Relaxed structures: amorphous SiO2/HfO2 with an oxide layer of 50% Ti and 50% W

Each slab has the added oxide between SiO2 below and HfO2 above. Learned potentials melted, quenched and relaxed it. DFT then relaxed only its middle, for up to 12 steps.

A slab (Hf24O116Si24Ti4W4), relaxed in r2SCAN:
172
Lattice="10.5 0 0 0 10.5 0 0 0 30" pbc="T T F"
O 6.755 5.609 5.508
O 3.919 6.022 5.499
O 9.316 6.219 5.516
O 10.026 8.776 5.515
O 8.464 3.611 5.683
O 1.366 6.71 5.681
O 8.96 0.891 5.897
Si 8.218 5.173 6.082
Si 10.4 7.28 6.083
O 2.693 2.35 6.196
O 5.055 3.831 6.25
Si 5.292 5.45 6.182
O 0.951 0.298 6.363
Si 9.948 10.167 6.365
Si 2.692 6.386 6.533
Si 8.991 2.382 6.602
O 4.995 1.237 6.89
Si 4.161 2.634 6.867
O 0.071 2.704 6.874
Si 1.38 1.749 6.961
O 3.12 7.67 7.427
O 5.401 6.365 7.549
O 5.299 9.043 7.501
O 2.547 5.173 7.626
O 8.339 5.241 7.701
O 10.437 7.407 7.714
O 9.418 9.768 7.864
Si 5.199 0.071 8.016
O 8.08 2.36 7.956
Si 4.609 7.704 8.084
O 3.86 3.095 8.389
O 1.715 1.569 8.524
O 6.625 0.3 8.724
Si 9.597 8.398 8.713
O 3.906 0.121 8.994
Si 3.162 4.442 8.954
O 8.208 7.57 8.983
Si 8.342 5.941 9.142
Si 7.473 1.576 9.257
Si 2.572 0.75 9.597
O 4.405 5.271 9.605
O 4.572 8.005 9.653
O 7.009 5.462 9.927
O 6.385 2.52 10.041
O 9.592 5.515 10.053
O 10.387 8.444 10.111
O 2.151 4.44 10.21
O 8.564 1.18 10.428
O 1.748 10.118 10.38
O 2.95 1.872 10.627
Si 5.606 5.435 10.652
O 2.395 7.62 10.917
Si 1.213 8.735 10.97
Si 4.022 7.721 11.143
O 9.694 3.294 11.412
Si 6.045 2.695 11.627
Si 9.725 4.914 11.571
O 5.257 6.715 11.593
Si 8.843 2.007 11.837
O 5.529 4.242 11.769
Si 2.149 4.697 11.852
O 4.857 1.828 12.232
Si 3.226 1.941 12.184
O 0.685 5.303 12.152
O 4.179 8.882 12.286
O 7.393 2.413 12.45
O 8.576 5.431 12.544
O 0.709 8.839 12.536
O 2.415 3.277 12.58
O 3.252 5.639 12.56
O 2.649 0.76 13.068
O 9.591 1.246 13.05
O 6.779 8.86 13.31
Ti 4.75 5.179 13.745
W 5.187 8.889 13.872
O 6.481 5.199 14.045
O 9.456 7.251 14.103
W 10.494 8.643 14.226
O 4.466 3.513 14.368
Ti 8.278 5.678 14.412
O 4.731 7.167 14.443
O 4.778 0.076 14.501
Si 9.707 0.775 14.605
O 9.023 9.758 14.642
O 0.696 0.075 14.796
Hf 2.584 0.931 15.013
O 9.488 4.585 15.112
O 1.516 2.533 15.348
O 1.21 8.067 15.364
O 9.338 1.845 15.749
O 7.518 6.59 15.912
O 5.628 8.843 15.933
O 6.844 0.578 16.063
O 4.532 5.27 16.108
Ti 5.069 3.381 16.151
O 3.014 9.843 16.181
O 4.167 1.651 16.325
Hf 0.179 3.571 16.326
O 6.759 3.295 16.416
Hf 5.734 6.915 16.467
W 5.206 0.098 16.617
O 1.51 5.022 16.855
Hf 7.942 1.842 17.442
Hf 1.898 8.516 17.37
Ti 3.108 5.202 17.532
O 3.392 7.099 17.519
O 0.192 7.613 17.756
O 9.318 3.46 17.928
O 4.33 3.683 17.946
O 8.98 0.281 18.037
O 1.468 2.641 18.008
O 1.168 10.331 18.137
O 6.028 1.147 18.181
O 4.567 9.755 18.171
O 5.732 7.241 18.478
W 1.512 1.28 19.091
O 6.914 4.371 19.351
O 3.235 5.313 19.418
O 8.469 6.939 19.361
O 2.041 8.042 19.499
O 3.168 1.067 19.643
Hf 10.446 7.298 19.647
Hf 3.824 7.267 19.715
Hf 5.213 0.266 19.825
O 8.133 2.056 19.793
Hf 5.021 4.02 19.802
Hf 8.756 3.975 19.814
Hf 8.886 0.156 19.969
O 7.169 9.611 19.986
Hf 6.856 7.559 20.094
O 0.201 1.648 20.329
O 10.302 5.389 20.409
O 5.289 2.174 20.54
O 10.16 9.124 20.482
O 5.356 5.938 20.593
O 4.939 8.829 20.551
O 3.777 0.326 22.144
O 9.027 0.331 22.142
O 3.781 3.827 22.144
O 9.03 3.832 22.143
O 3.783 7.332 22.147
O 9.034 7.324 22.145
O 1.052 0.326 22.337
O 6.302 0.327 22.341
O 1.056 3.827 22.34
O 6.306 3.828 22.338
O 1.061 7.326 22.338
O 6.308 7.325 22.34
Hf 5.188 2.078 22.628
Hf 10.438 2.077 22.625
Hf 5.191 5.576 22.628
Hf 10.44 5.577 22.628
Hf 5.189 9.075 22.629
Hf 10.441 9.075 22.624
Hf 2.523 0.325 23.727
Hf 7.772 0.327 23.726
Hf 2.523 3.824 23.728
Hf 7.775 3.827 23.727
Hf 2.527 7.325 23.729
Hf 7.777 7.325 23.728
O 3.815 2.076 24.096
O 9.065 2.079 24.094
O 3.818 5.574 24.097
O 9.069 5.576 24.1
O 3.818 9.077 24.102
O 9.067 9.079 24.092
O 1.374 2.074 24.154
O 6.625 2.078 24.155
O 1.377 5.577 24.158
O 6.628 5.576 24.157
O 1.376 9.074 24.154
O 6.627 9.075 24.155

A slab (Hf24O116Si24Ti4W4), relaxed in r2SCAN:
172
Lattice="10.5 0 0 0 10.5 0 0 0 30" pbc="T T F"
O 10.09 9.16 5.301
O 9.346 1.275 5.386
O 10.116 6.56 5.371
O 9.196 4.045 5.517
O 2.081 8.043 5.611
Si 0.441 7.893 5.883
O 7.469 5.895 6.051
Si 9.2 10.285 6.077
Si 9.087 5.543 6.162
O 4.703 9.292 6.201
O 7.614 9.796 6.174
Si 9.341 2.633 6.306
O 5.853 1.203 6.368
O 4.55 5.86 6.358
Si 3.198 8.731 6.683
Si 6.062 10.117 6.713
O 5.995 3.833 6.829
Si 6.083 5.442 6.825
O 0.166 2.857 7.208
Si 6.465 2.39 7.311
O 8.076 2.392 7.286
O 2.293 9.936 7.277
O 0.282 7.858 7.524
O 10.027 10.475 7.482
O 1.754 5.787 7.626
Si 3.392 6.002 7.559
O 9.614 5.577 7.739
O 3.493 7.612 7.836
Si 1.002 10.329 8.177
O 6.267 6.156 8.268
Si 0.398 6.431 8.335
O 6.15 9.936 8.329
O 3.85 4.76 8.529
O 1.461 1.271 8.758
O 6.029 2.026 8.828
Si 0.568 2.601 8.75
O 1.632 3.646 9.32
Si 6.262 0.539 9.5
O 0.925 9.446 9.504
O 9.7 2.526 9.688
O 0.89 6.914 9.836
Si 3.091 4.101 9.864
Si 6.446 6.365 9.876
O 7.73 0.712 10.185
O 8.015 6.202 10.315
O 5.842 7.814 10.301
O 3.282 8.374 10.324
O 4.264 3.128 10.44
Si 1.645 8.336 10.394
O 5.139 10.433 10.49
Si 8.439 2.121 10.658
O 5.63 5.233 10.7
O 7.205 3.196 10.774
Si 4.731 8.874 10.873
Si 5.672 3.671 11.143
O 2.496 4.889 11.196
O 10.128 4.993 11.579
Si 8.796 5.963 11.733
O 1.381 8.746 11.919
O 9.019 1.918 12.161
Si 1.159 4.919 12.184
O 9.398 7.348 12.248
O 4.813 8.971 12.481
O 5.461 3.295 12.702
O 7.705 5.526 12.87
O 1.571 6.261 13.046
O 1.129 3.652 13.182
O 5.175 6.307 13.26
Hf 0.286 8.062 13.349
O 7.356 0.344 13.384
O 3.168 2.028 13.412
O 0.55 1.169 13.535
Ti 6.141 9.458 13.647
W 9.147 0.848 13.721
Ti 3.457 6.159 13.829
Si 6.7 6.389 13.84
O 7.117 7.966 13.782
Si 1.639 2.29 13.906
Si 4.383 3.031 13.891
O 9.593 9.632 13.897
O 3.629 4.434 14.26
O 3.331 7.431 15.014
O 5.063 2.5 15.219
O 0.639 7.739 15.25
O 5.387 9.76 15.202
O 8.961 1.569 15.326
O 6.79 5.936 15.371
O 1.676 2.333 15.557
O 1.732 5.296 15.832
O 2.11 9.969 15.919
Ti 2.082 8.22 16.163
O 7.12 3.617 16.639
O 10.296 3.489 16.811
W 1.535 3.998 16.929
Hf 2.425 1.026 17.139
O 9.036 6.688 17.123
Hf 5.819 9.995 17.078
Hf 5.324 2.77 17.177
O 6.904 1.123 17.263
O 3.199 3.168 17.27
Hf 7.21 5.551 17.254
O 4.372 0.876 17.372
Hf 8.636 2.457 17.382
O 3.523 8.059 17.621
O 6.541 8.137 17.587
O 0.76 8.165 17.796
O 5.433 4.973 18.056
W 9.733 7.632 18.443
O 8.482 4.239 18.549
O 1.506 4.912 18.508
O 1.314 1.719 18.608
O 8.727 9.075 18.827
O 2.47 10.018 18.764
O 9.12 1.441 18.983
O 5.224 9.693 19.135
O 5.191 2.713 19.328
O 7.609 6.548 19.37
Ti 6.558 8.093 19.436
W 3.521 8.412 19.388
O 10.173 6.613 19.916
O 4.95 7.196 19.873
Hf 5.142 4.575 19.989
O 2.294 7.284 20.01
Hf 1.692 0.628 20.285
Hf 8.663 5.044 20.33
Hf 8.559 0.166 20.372
Hf 1.541 5.413 20.422
Hf 5.046 0.875 20.476
O 6.936 1.263 20.696
O 3.259 1.669 20.799
O 3.305 4.544 20.785
O 10.474 10.025 20.843
O 10.447 4.235 20.897
O 6.888 4.329 20.911
O 7.13 9.128 20.851
O 3.442 9.572 20.921
O 1.648 0.281 22.537
O 5.16 0.276 22.541
O 8.659 0.28 22.539
O 1.643 5.529 22.534
O 5.159 5.525 22.536
O 8.647 5.531 22.537
O 1.648 3.005 22.728
O 5.151 2.999 22.725
O 8.649 3.004 22.73
O 1.654 8.255 22.723
O 5.156 8.252 22.729
O 8.655 8.253 22.734
Hf 3.4 4.118 23.015
Hf 6.9 4.122 23.02
Hf 10.398 4.123 23.018
Hf 3.405 9.371 23.02
Hf 6.907 9.371 23.023
Hf 10.404 9.375 23.021
Hf 1.649 1.538 24.119
Hf 5.152 1.538 24.12
Hf 8.652 1.537 24.12
Hf 1.651 6.788 24.114
Hf 5.154 6.785 24.117
Hf 8.653 6.785 24.121
O 3.402 0.246 24.488
O 6.908 0.247 24.492
O 10.405 0.247 24.494
O 3.401 2.687 24.545
O 6.897 2.688 24.549
O 10.399 2.689 24.547
O 3.401 5.496 24.48
O 6.902 5.496 24.493
O 10.398 5.497 24.489
O 3.402 7.935 24.546
O 10.407 7.938 24.547
O 6.902 7.937 24.551

A slab (Hf24O116Si24Ti4W4), relaxed in r2SCAN:
172
Lattice="10.5 0 0 0 10.5 0 0 0 30" pbc="T T F"
O 8.869 8.301 5.358
O 10.175 5.834 5.48
O 0.759 0.532 5.616
O 6.502 7.397 5.606
O 6.655 10.052 5.608
O 6.299 2.237 5.745
O 0.396 3.266 5.661
O 8.28 4 5.76
O 0.887 8.255 5.92
Si 10.03 7.358 6.046
Si 7.415 8.677 6.003
Si 9.808 4.388 6.154
O 5.803 4.938 6.157
Si 6.811 3.659 6.351
Si 0.844 1.93 6.466
Si 6.358 0.833 6.59
Si 0.954 9.727 6.601
Si 6.037 6.415 6.801
O 2.39 1.992 7.029
O 4.859 0.7 7.306
O 2.43 9.941 7.269
O 4.779 7.23 7.443
O 7.738 0.859 7.488
O 9.678 7.114 7.609
O 7.6 8.695 7.645
O 10.159 9.803 7.623
Si 3.263 0.778 7.74
O 10.222 1.77 7.666
O 9.866 4.404 7.769
O 6.827 3.411 7.948
O 7.197 6.24 7.959
Si 9.21 0.554 8.135
Si 8.287 7.394 8.378
O 2.878 5.903 8.51
O 4.265 3.652 8.767
Si 3.914 7.117 8.786
O 1.57 3.739 9.126
Si 5.829 3.41 9.22
Si 0.001 4.176 9.237
O 3.094 0.885 9.33
Si 2.978 4.492 9.304
O 2.955 8.31 9.335
O 9.266 0.544 9.749
O 5.831 1.982 10.005
O 4.858 6.77 10.042
O 8.63 7.48 9.953
O 9.726 3.081 10.147
O 10.424 5.553 10.065
O 6.366 4.51 10.287
O 0.647 7.977 10.705
Si 9.98 1.607 10.771
Si 9.939 6.909 10.772
Si 2.223 8.319 10.802
Si 2.578 0.793 10.856
O 3.275 4.832 10.876
O 1.088 1.441 10.998
Si 4.076 6.176 11.357
O 2.402 9.79 11.394
Si 5.395 1.792 11.564
O 3.829 1.401 11.709
O 2.981 7.276 11.806
Si 6.262 4.606 11.912
O 9.175 1.406 12.159
O 6.503 0.825 12.257
O 9.563 6.62 12.325
O 5.602 3.192 12.352
O 5.263 5.804 12.364
O 7.723 4.817 12.521
Si 7.886 1.125 13.084
Si 9.004 5.43 13.281
O 10.181 4.249 13.433
O 7.727 2.485 14.017
O 8.081 10.408 14.101
O 2.189 3.446 14.24
O 5.478 4.39 14.668
O 8.708 5.797 14.802
W 0.763 4.033 14.925
O 5.826 8.294 14.886
W 6.371 3.04 15.172
O 1.34 5.733 15.252
O 5.345 1.589 15.414
Ti 7.325 9.322 15.375
O 0.386 2.258 15.7
O 2.797 0.938 15.807
O 3.926 6.34 15.851
O 8.565 8.275 15.943
W 5.123 7.422 16.373
O 6.618 6.418 16.63
O 7.031 3.527 16.734
Hf 8.746 6.346 16.736
W 1.31 1.089 16.809
O 3.883 8.982 16.806
O 10.383 4.565 16.854
O 6.43 9.915 16.902
Hf 4.525 0.515 16.985
O 0.313 10.134 16.981
O 2.615 4.2 17.23
Ti 1.553 5.847 17.152
O 0.065 7.131 17.427
O 2.63 0.445 18.2
O 5.192 2.047 18.227
O 2.649 6.914 18.205
O 0.925 2.189 18.277
O 5.194 7.626 18.375
O 8.372 5.137 18.492
O 8.279 7.715 18.473
Hf 10.05 8.871 18.622
O 8.463 2.582 18.691
Ti 3.318 8.821 18.715
O 8.473 10.23 18.735
Hf 6.671 3.652 18.84
O 4.894 4.798 18.777
O 4.878 10.079 18.911
Hf 10.072 3.825 18.955
Ti 3.13 4.152 18.972
Hf 6.751 9.111 18.999
O 1.3 5.085 19.074
O 1.535 8.837 19.179
O 3.132 2.57 19.969
Hf 1.488 1.113 20.114
Hf 5.039 6.41 20.137
Hf 4.869 1.222 20.155
Hf 8.539 1.21 20.162
Hf 8.415 6.425 20.172
Hf 1.661 6.865 20.178
O 10.182 7.536 20.215
O 6.596 2.389 20.379
O 10.315 2.376 20.432
O 3.521 7.853 20.37
O 10.3 10.359 20.443
O 6.724 5.088 20.537
O 6.691 7.66 20.452
O 9.839 4.971 20.629
O 3.222 5.319 20.604
O 6.719 10.406 20.597
O 3.165 0.055 20.701
O 1.442 1.056 22.261
O 4.945 1.052 22.26
O 8.45 1.055 22.264
O 1.445 6.307 22.273
O 4.947 6.302 22.269
O 8.453 6.304 22.268
O 1.448 3.78 22.468
O 4.945 3.775 22.458
O 8.45 3.778 22.463
O 1.449 9.027 22.46
O 4.95 9.025 22.454
O 8.453 9.027 22.458
Hf 6.697 4.893 22.749
Hf 3.2 10.142 22.74
Hf 6.701 10.142 22.743
Hf 10.2 10.146 22.746
Hf 3.198 4.893 22.756
Hf 10.199 4.896 22.757
Hf 4.946 2.304 23.846
Hf 4.951 7.558 23.85
Hf 1.447 2.304 23.85
Hf 8.447 2.307 23.85
Hf 1.45 7.56 23.855
Hf 8.452 7.558 23.851
O 3.195 1.011 24.211
O 6.697 1.011 24.216
O 10.197 1.014 24.221
O 3.2 6.265 24.227
O 6.702 6.263 24.221
O 10.199 6.266 24.23
O 3.199 3.453 24.283
O 6.694 3.453 24.273
O 10.197 3.455 24.282
O 3.203 8.707 24.274
O 6.701 8.705 24.272
O 10.201 8.71 24.278

A slab (Hf24O116Si24Ti4W4), relaxed in r2SCAN:
172
Lattice="10.5 0 0 0 10.5 0 0 0 30" pbc="T T F"
O 4.819 0.511 5.341
O 2.461 5.691 5.505
O 5.513 8.206 5.493
O 7.657 6.452 5.646
O 1.726 8.403 5.608
O 7.354 10.024 5.609
O 10.147 10.12 5.582
O 2.208 0.648 5.669
O 3.628 3.132 5.696
O 5.112 5.533 5.682
O 10.402 6.494 5.875
Si 5.764 9.775 5.937
Si 3.611 1.467 6.018
Si 3.704 4.766 6.108
Si 6.106 6.777 6.085
Si 1.471 6.856 6.143
Si 1.202 9.896 6.088
Si 8.765 9.824 6.426
Si 8.962 6.721 6.617
O 8.879 8.307 7.022
O 5.441 9.821 7.544
O 8.666 0.412 7.616
O 3.866 1.414 7.618
O 3.632 4.993 7.728
O 6.324 6.992 7.691
O 1.096 9.805 7.692
O 8.414 3.063 7.763
O 1.766 6.825 7.752
O 8.94 5.704 7.897
Si 5.03 0.634 8.435
Si 7.987 1.631 8.413
O 6.371 1.542 8.485
Si 3.048 6.274 8.573
Si 8.961 4.293 8.693
O 4.09 7.516 8.772
O 0.04 3.918 9.054
Si 5.682 7.415 9.111
Si 0.96 10.148 9.23
O 1.085 1.274 9.407
O 9.974 9.598 9.585
O 4.329 0.272 9.814
O 8.555 1.524 9.94
O 7.863 4.378 9.9
O 6.121 8.744 9.914
Si 0.891 2.807 9.991
O 5.001 4.16 10.073
O 2.31 6.394 10.095
O 1.971 9.16 10.09
O 6.178 6.341 10.214
O 2.41 3.335 10.295
Si 6.435 4.802 10.581
Si 1.755 7.743 10.901
Si 3.856 3.53 11.045
Si 9.677 9.185 11.114
O 10.491 2.622 11.339
Si 4.548 0.588 11.377
Si 9.246 1.563 11.419
O 0.147 7.88 11.358
O 8.179 8.763 11.441
O 4.601 2.183 11.538
Si 6.592 8.983 11.453
O 5.992 10.465 11.782
O 9.875 0.122 11.88
O 6.577 4.462 12.16
O 3.289 0.084 12.254
O 3.67 4.421 12.382
O 2.368 7.602 12.411
O 8.101 2.009 12.457
O 6.098 8.038 12.667
Ti 6.932 3.079 13.321
O 1.432 5.05 13.497
O 2.441 2.53 13.699
Si 2.761 4.106 13.695
Ti 1.386 6.814 13.743
Ti 2.576 0.7 13.824
O 10.055 7.164 14.078
O 5.664 2.205 14.247
O 1.067 10.239 14.213
Si 6.075 8.299 14.277
O 8.039 3.627 14.718
O 6.498 9.765 14.732
O 4.616 7.874 14.764
O 9.898 1.523 14.888
O 3.775 10.49 14.946
O 7.258 7.309 14.96
O 3.442 4.656 15.079
O 2.195 6.961 15.347
W 9.014 7.522 15.505
Hf 5.519 0.776 15.657
W 8.799 2.453 15.938
W 0.683 0.161 16.037
O 9.539 9.125 15.993
O 1.834 1.422 16.138
Ti 3.558 8.55 16.097
O 7.363 1.511 16.384
O 1.221 4.643 16.641
O 1.777 9.314 16.558
W 2.783 5.473 16.679
O 9.455 6.36 16.729
O 9.851 0.989 17.211
O 9.328 3.605 17.202
O 4.797 9.198 17.179
O 4.697 1.455 17.31
O 3.719 7.085 17.317
O 4.005 4.555 17.618
Hf 0.028 4.707 18.53
O 1.68 6.028 18.548
O 1.257 2.962 18.817
O 6.468 6.597 18.789
O 6.505 3.05 18.9
O 0.887 10.286 18.914
Hf 5.038 8.14 18.963
Hf 10.346 1.451 19.146
O 5.95 10.042 19.145
Hf 5.073 1.465 19.197
Hf 5.36 4.822 19.185
O 9.313 5.875 19.568
O 9.501 3.337 19.832
O 3.293 8.561 19.771
O 8.605 1.002 20.016
O 4.197 3.369 19.989
O 4.185 6.238 19.99
O 3.373 1.013 20.147
O 8.647 8.501 20.167
Hf 2.266 6.657 20.372
Hf 7.806 6.742 20.39
Hf 2.047 9.969 20.411
Hf 2.343 2.926 20.49
Hf 7.706 2.921 20.5
Hf 7.42 9.942 20.526
O 1.422 4.782 20.884
O 6.67 4.793 20.875
O 6.181 8.218 20.947
O 0.971 1.347 20.986
O 6.312 1.368 21.006
O 1.107 8.217 21.013
O 2.309 3.027 22.601
O 7.562 3.028 22.619
O 2.305 6.526 22.6
O 7.557 6.531 22.618
O 2.311 10.04 22.602
O 7.566 10.037 22.619
O 5.036 3.03 22.811
O 10.28 3.028 22.805
O 5.031 6.532 22.805
O 10.277 6.527 22.802
O 5.037 10.033 22.81
O 10.283 10.029 22.807
Hf 0.897 1.28 23.087
Hf 6.151 1.281 23.104
Hf 0.893 4.778 23.085
Hf 6.147 4.78 23.101
Hf 0.892 8.278 23.083
Hf 6.146 8.281 23.102
Hf 3.556 3.029 24.192
Hf 8.814 3.025 24.202
Hf 3.555 6.529 24.189
Hf 8.811 6.526 24.201
Hf 3.559 10.033 24.19
Hf 8.816 10.028 24.202
O 2.266 1.284 24.563
O 4.706 1.28 24.624
O 7.52 1.28 24.581
O 9.963 1.277 24.622
O 2.262 4.781 24.558
O 4.702 4.782 24.619
O 7.516 4.779 24.575
O 9.959 4.777 24.619
O 2.263 8.282 24.552
O 4.702 8.28 24.62
O 7.517 8.28 24.575
O 9.959 8.274 24.617

A slab (Hf24O116Si24Ti4W4), relaxed in r2SCAN:
172
Lattice="10.5 0 0 0 10.5 0 0 0 30" pbc="T T F"
O 3.032 5.545 5.426
O 3.666 2.724 5.502
O 1.016 7.548 5.46
O 8.821 7.913 5.727
O 10.329 9.98 5.651
O 4.324 0.111 5.887
O 6.169 8.656 5.851
O 1.853 0.997 6.034
O 9.912 2.078 6.147
O 6.963 6.157 6.091
Si 2.386 6.914 6.108
O 3.54 8.05 6.088
Si 10.304 8.427 6.129
Si 3.625 4.202 6.192
Si 3.38 1.358 6.354
Si 7.364 7.682 6.394
Si 4.714 9.126 6.432
Si 0.332 0.782 6.469
O 7.902 3.769 6.579
O 5.187 4.408 6.559
O 10.488 4.592 6.871
Si 6.7 4.818 6.937
Si 9.413 3.357 7.014
O 2.556 3.998 7.415
O 1.871 6.428 7.591
Si 1.29 4.928 7.827
O 10.494 8.426 7.759
O 3.558 1.579 7.961
O 7.48 7.823 7.994
O 4.841 9.188 8.033
O 0.295 0.471 8.073
O 6.757 5.049 8.548
O 9.469 2.91 8.575
Si 10.331 9.633 8.848
O 4.723 3.605 9.175
O 8.762 9.804 9.167
O 0.778 4.705 9.334
Si 4.184 2.061 9.365
Si 7.833 8.51 9.395
Si 5.114 9.671 9.576
O 5.171 0.787 9.704
O 4.165 6.423 9.789
Si 10.238 3.553 9.852
W 5.517 5.174 9.998
O 6.502 9.044 10.085
O 0.638 9.505 10.206
O 8.65 7.47 10.325
O 3.133 2.092 10.57
O 4.074 8.931 10.61
O 0.644 2.586 10.762
O 9.098 4.126 10.815
O 6.668 6.006 10.939
Si 3.568 7.445 10.992
O 1.986 7.592 11.146
Si 2.055 2.749 11.556
O 4.952 4.294 11.588
Si 0.947 8.743 11.586
Si 8.815 7.303 11.921
O 2.438 4.283 11.974
O 3.953 6.588 12.33
O 10.228 7.974 12.279
Si 8.97 4.311 12.405
Si 3.81 4.957 12.545
O 8.78 5.874 12.626
O 5.725 0.79 12.748
O 7.692 8.121 12.718
O 1.386 9.857 12.659
O 1.98 1.881 12.906
O 7.912 3.272 13.089
O 10.239 3.854 13.354
Si 1.055 0.704 13.495
O 9.998 1.175 13.568
O 4.016 4.616 14.096
W 6.009 0.26 14.331
Ti 9.201 2.688 14.287
Si 7.39 8.316 14.27
O 5.787 8.719 14.283
O 7.92 9.82 14.685
O 1.495 0.439 15.04
O 1.709 6.689 15.099
O 4.472 0.111 15.214
O 7.026 1.533 15.172
O 7.77 7.155 15.301
O 8.455 4.433 15.532
Si 4.338 5.055 15.613
O 4.7 6.629 15.657
O 5.451 3.957 16.128
Hf 4.696 8.561 16.143
O 9.516 1.966 16.18
O 0.578 4.199 16.163
Hf 8.206 0.429 16.534
W 1.347 5.83 16.504
O 3.04 4.789 16.563
W 8.333 5.834 16.559
O 10.05 6.626 16.703
Ti 1.334 10.441 16.728
O 2.83 9.183 16.785
O 6.447 9.403 16.783
O 10.042 9.791 16.794
O 6.875 5.583 17.574
Hf 10.224 3.128 17.728
O 1.293 1.507 17.788
O 7.452 2.141 17.8
Ti 5.946 3.394 17.764
O 1.81 6.82 18.048
O 4.478 2.327 18.13
O 9.081 4.768 18.158
O 4.812 7.679 18.171
O 8.2 7.637 18.43
O 8.191 10.26 18.511
O 1.352 4.237 18.615
O 4.757 4.673 18.628
Hf 9.808 8.87 18.736
O 1.251 9.647 18.681
O 4.684 10.102 18.675
Ti 3.143 3.668 18.818
Hf 6.481 8.919 18.826
Hf 3.093 8.75 18.889
O 9.901 2.096 19.53
Hf 1.162 0.887 19.891
Hf 1.229 5.937 19.948
Hf 8.295 6.019 19.884
Hf 4.9 6.226 19.94
O 10.257 7.324 19.862
Hf 4.669 1.126 19.955
Hf 7.99 1.298 19.953
O 2.832 2.206 19.991
O 6.316 2.272 20.115
O 3.098 7.313 20.223
O 6.426 7.487 20.226
O 3.064 4.811 20.38
O 6.643 4.998 20.404
O 9.977 10.147 20.402
O 2.929 10.196 20.431
O 6.544 10.257 20.408
O 10.018 4.929 20.51
O 1.26 0.836 22.065
O 4.767 0.838 22.06
O 8.27 0.832 22.069
O 1.256 6.083 22.065
O 4.766 6.083 22.061
O 8.262 6.082 22.065
O 4.769 8.813 22.245
O 1.261 3.559 22.253
O 4.763 3.561 22.254
O 8.261 3.554 22.254
O 1.265 8.811 22.256
O 8.271 8.808 22.256
Hf 3.011 4.679 22.547
Hf 6.515 4.679 22.548
Hf 10.01 4.678 22.547
Hf 3.018 9.93 22.543
Hf 6.521 9.93 22.543
Hf 10.018 9.931 22.554
Hf 1.263 2.094 23.646
Hf 4.765 2.096 23.643
Hf 8.263 2.094 23.649
Hf 1.262 7.345 23.645
Hf 4.764 7.348 23.638
Hf 8.264 7.343 23.647
O 3.019 0.806 24.01
O 6.515 0.807 24.012
O 10.018 0.805 24.026
O 3.012 6.058 24.011
O 6.515 6.057 24.017
O 10.012 6.054 24.017
O 3.012 3.247 24.074
O 6.513 3.248 24.078
O 10.011 3.246 24.074
O 3.018 8.497 24.068
O 6.513 8.498 24.068
O 10.015 8.496 24.081
